Relaxed structures: P-3m1 SrMg2Sb2(10-11) on Pmn21 Te2SO7(010)

2 cells of SrMg2Sb2(10-11) on 2 of Te2SO7(010), with [1-210] along [001]; the film is strained by +0.0% and −2.5% in the plane and +0.7% along its normal. The learned potential PET-MAD placed the film on the substrate, for up to three pairs of terminations. DFT then relaxed up to 6 Å on each side of the interface, with the rest of the substrate held and the rest of the film rigid, and the same atoms of each slab alone.

The interface (28 Mg, 84 O, 12 S, 28 Sb, 14 Sr and 24 Te atoms), relaxed in r2SCAN+rVV10:
190
Lattice="4.5979 0 0 0 17.6484 0 0 0 64" pbc="T T F"
O 0.319 4.415 7.769
O 0.319 13.239 7.769
S 4.328 4.416 9.056
S 4.328 13.24 9.056
O 3.463 3.195 9.271
O 3.466 5.638 9.274
O 3.463 12.019 9.271
O 3.466 14.462 9.274
O 0.731 4.413 10.187
O 0.731 13.238 10.187
Te 2.303 2.673 11.04
Te 2.296 6.148 11.048
Te 2.303 11.497 11.04
Te 2.296 14.972 11.048
O 3.974 1.97 11.655
O 2.817 4.411 11.709
O 3.965 6.855 11.662
O 3.974 10.794 11.655
O 2.817 13.235 11.709
O 3.965 15.68 11.662
O 1.686 2.403 12.963
O 1.678 6.41 12.97
O 0.513 8.822 12.999
O 1.686 11.227 12.963
O 1.678 15.234 12.97
O 0.513 17.646 12.999
Te 4.594 1.777 13.569
Te 4.589 7.047 13.575
Te 4.594 10.601 13.569
Te 4.589 15.871 13.575
O 0.136 4.412 14.567
O 0.136 13.236 14.567
O 3.021 0 14.696
O 3.021 8.824 14.696
O 1.102 1.22 15.487
O 1.102 7.604 15.487
O 1.102 10.044 15.487
O 1.102 16.428 15.487
S 1.938 0 15.692
S 1.938 8.824 15.692
S 4.237 4.412 15.938
S 4.237 13.236 15.938
O 3.401 3.192 16.143
O 3.401 5.632 16.143
O 3.401 12.016 16.143
O 3.401 14.456 16.143
O 0.722 4.412 16.933
O 0.722 13.236 16.933
O 2.435 0 17.063
O 2.435 8.824 17.063
Te 2.282 2.643 18.04
Te 2.282 6.181 18.04
Te 2.282 11.467 18.04
Te 2.282 15.005 18.04
O 4.002 2.091 18.625
O 2.716 4.412 18.649
O 4.002 6.733 18.625
O 4.002 10.915 18.625
O 2.716 13.236 18.649
O 4.002 15.557 18.625
O 0.418 0 19.911
O 1.703 2.321 19.935
O 1.703 6.503 19.935
O 0.418 8.824 19.911
O 1.703 11.145 19.935
O 1.703 15.327 19.935
Te 4.58 1.769 20.52
Te 4.58 7.055 20.52
Te 4.58 10.593 20.52
Te 4.58 15.879 20.52
O 0.136 4.412 21.497
O 0.136 13.236 21.497
O 3.021 0 21.627
O 3.021 8.824 21.627
O 1.102 1.22 22.418
O 1.102 7.604 22.418
O 1.102 10.044 22.418
O 1.102 16.428 22.418
S 1.938 0 22.623
S 1.938 8.824 22.623
S 4.237 4.412 22.868
S 4.237 13.236 22.868
O 3.401 3.192 23.073
O 3.401 5.632 23.073
O 3.401 12.016 23.073
O 3.401 14.456 23.073
O 0.722 4.412 23.864
O 0.722 13.236 23.864
O 2.443 0.003 23.997
O 2.437 8.827 23.997
Te 2.311 2.645 24.996
Te 2.272 6.188 24.957
Te 2.261 11.467 24.953
Te 2.316 15.012 25.007
O 3.979 6.778 25.543
O 3.965 10.867 25.535
O 4.022 2.055 25.606
O 2.777 4.425 25.555
O 2.771 13.228 25.561
O 4.028 15.595 25.623
O 0.392 8.828 26.84
O 0.573 0.015 26.859
O 1.728 2.46 26.913
O 1.668 6.445 26.875
O 1.649 11.219 26.869
O 1.74 15.21 26.929
Te 4.534 10.603 27.45
Te 0.046 1.774 27.496
Te 4.548 7.047 27.456
Te 0.059 15.91 27.503
O 3.065 0.025 28.299
O 2.957 8.83 28.557
O 1.267 1.248 29.344
O 1.01 7.609 29.296
O 1.008 10.065 29.276
O 1.284 16.46 29.378
S 2.126 0.036 29.473
S 1.841 8.838 29.523
O 2.882 0.055 30.701
O 2.279 8.852 30.898
Mg 3.517 0.508 32.61
Mg 1.501 9.344 32.734
Sb 1.249 2.01 33.349
Sb 3.78 10.851 33.397
Sr 3.621 4.422 33.762
Sr 1.413 13.255 33.769
Sb 1.365 6.793 33.949
Sb 3.668 15.637 33.906
Mg 3.692 8.235 34.788
Mg 1.344 17.074 34.764
Mg 1.332 2.437 36.187
Mg 3.705 11.273 36.213
Sb 3.64 3.903 37.067
Sb 1.397 12.739 37.076
Sr 1.361 6.339 37.308
Sr 3.678 15.173 37.294
Sb 3.669 8.74 37.616
Sb 1.37 17.564 37.616
Mg 3.667 1.382 38.427
Mg 1.368 10.206 38.427
Mg 3.67 4.356 39.899
Mg 1.371 13.181 39.899
Sb 1.371 5.821 40.708
Sb 3.67 14.645 40.708
Sr 3.669 8.222 40.983
Sr 1.37 17.046 40.983
Sb 3.669 1.804 41.26
Sb 1.37 10.628 41.26
Mg 1.368 3.27 42.071
Mg 3.667 12.094 42.071
Mg 1.371 6.244 43.543
Mg 3.67 15.069 43.543
Sb 3.67 7.709 44.352
Sb 1.371 16.533 44.352
Sr 3.669 1.286 44.627
Sr 1.37 10.11 44.627
Sb 1.37 3.692 44.904
Sb 3.669 12.516 44.904
Mg 3.667 5.158 45.715
Mg 1.368 13.982 45.715
Mg 3.67 8.132 47.187
Mg 1.371 16.956 47.187
Sb 3.67 0.773 47.996
Sb 1.371 9.597 47.996
Sr 1.37 3.174 48.271
Sr 3.669 11.998 48.271
Sb 3.669 5.58 48.548
Sb 1.37 14.404 48.548
Mg 1.368 7.046 49.36
Mg 3.667 15.87 49.36
Mg 3.67 1.196 50.831
Mg 1.371 10.02 50.831
Sb 1.371 2.661 51.64
Sb 3.67 11.485 51.64
Sr 3.67 5.048 51.926
Sr 1.371 13.873 51.926
Sb 1.371 7.478 52.196
Sb 3.67 16.302 52.196
Mg 1.372 0.137 53.015
Mg 3.671 8.961 53.015
Mg 1.376 3.197 54.434
Mg 3.675 12.021 54.434
Sb 3.674 4.59 55.344
Sb 1.375 13.415 55.344
Sr 1.376 6.951 55.498
Sr 3.675 15.775 55.498
Sb 1.377 0.538 55.871
Sb 3.676 9.362 55.871
Mg 3.674 2 56.279
Mg 1.376 10.825 56.279

The strained slab of P-3m1 SrMg2Sb2(10-11) alone (28 Mg, 28 Sb and 14 Sr atoms), relaxed in r2SCAN+rVV10:
70
Lattice="4.5979 0 0 0 17.6484 0 0 0 38.4" pbc="T T F"
Mg 3.671 0.63 7.548
Mg 1.372 9.454 7.548
Sb 1.373 2.092 7.96
Sb 3.672 10.916 7.96
Sr 3.673 4.501 8.33
Sr 1.374 13.325 8.33
Sb 1.373 6.862 8.486
Sb 3.672 15.686 8.486
Mg 3.673 8.255 9.395
Mg 1.374 17.079 9.395
Mg 1.375 2.487 10.817
Mg 3.674 11.312 10.817
Sb 3.672 3.972 11.635
Sb 1.373 12.796 11.635
Sr 1.373 6.397 11.902
Sr 3.672 15.221 11.902
Sb 3.672 8.786 12.189
Sb 1.373 17.61 12.189
Mg 3.67 1.428 13
Mg 1.371 10.252 13
Mg 3.673 4.402 14.472
Mg 1.374 13.227 14.472
Sb 1.374 5.867 15.281
Sb 3.672 14.691 15.281
Sr 3.672 8.268 15.556
Sr 1.373 17.093 15.556
Sb 3.672 1.85 15.833
Sb 1.373 10.674 15.833
Mg 1.371 3.316 16.644
Mg 3.67 12.14 16.644
Mg 1.374 6.29 18.116
Mg 3.673 15.115 18.116
Sb 3.672 7.755 18.925
Sb 1.374 16.579 18.925
Sr 3.672 1.332 19.2
Sr 1.373 10.156 19.2
Sb 1.373 3.738 19.477
Sb 3.672 12.562 19.477
Mg 3.67 5.204 20.289
Mg 1.371 14.028 20.289
Mg 3.673 8.178 21.76
Mg 1.374 17.003 21.76
Sb 3.672 0.819 22.569
Sb 1.374 9.643 22.569
Sr 1.373 3.22 22.844
Sr 3.672 12.044 22.844
Sb 3.672 5.626 23.122
Sb 1.373 14.45 23.122
Mg 1.371 7.092 23.933
Mg 3.67 15.916 23.933
Mg 3.673 1.242 25.404
Mg 1.374 10.066 25.404
Sb 1.374 2.707 26.213
Sb 3.672 11.531 26.213
Sr 3.673 5.094 26.499
Sr 1.374 13.919 26.499
Sb 1.374 7.524 26.769
Sb 3.673 16.348 26.769
Mg 1.375 0.183 27.588
Mg 3.674 9.007 27.588
Mg 1.379 3.243 29.008
Mg 3.678 12.068 29.008
Sb 3.677 4.636 29.917
Sb 1.378 13.461 29.917
Sr 1.379 6.997 30.071
Sr 3.678 15.821 30.071
Sb 1.38 0.584 30.445
Sb 3.679 9.408 30.445
Mg 3.677 2.046 30.852
Mg 1.379 10.871 30.852
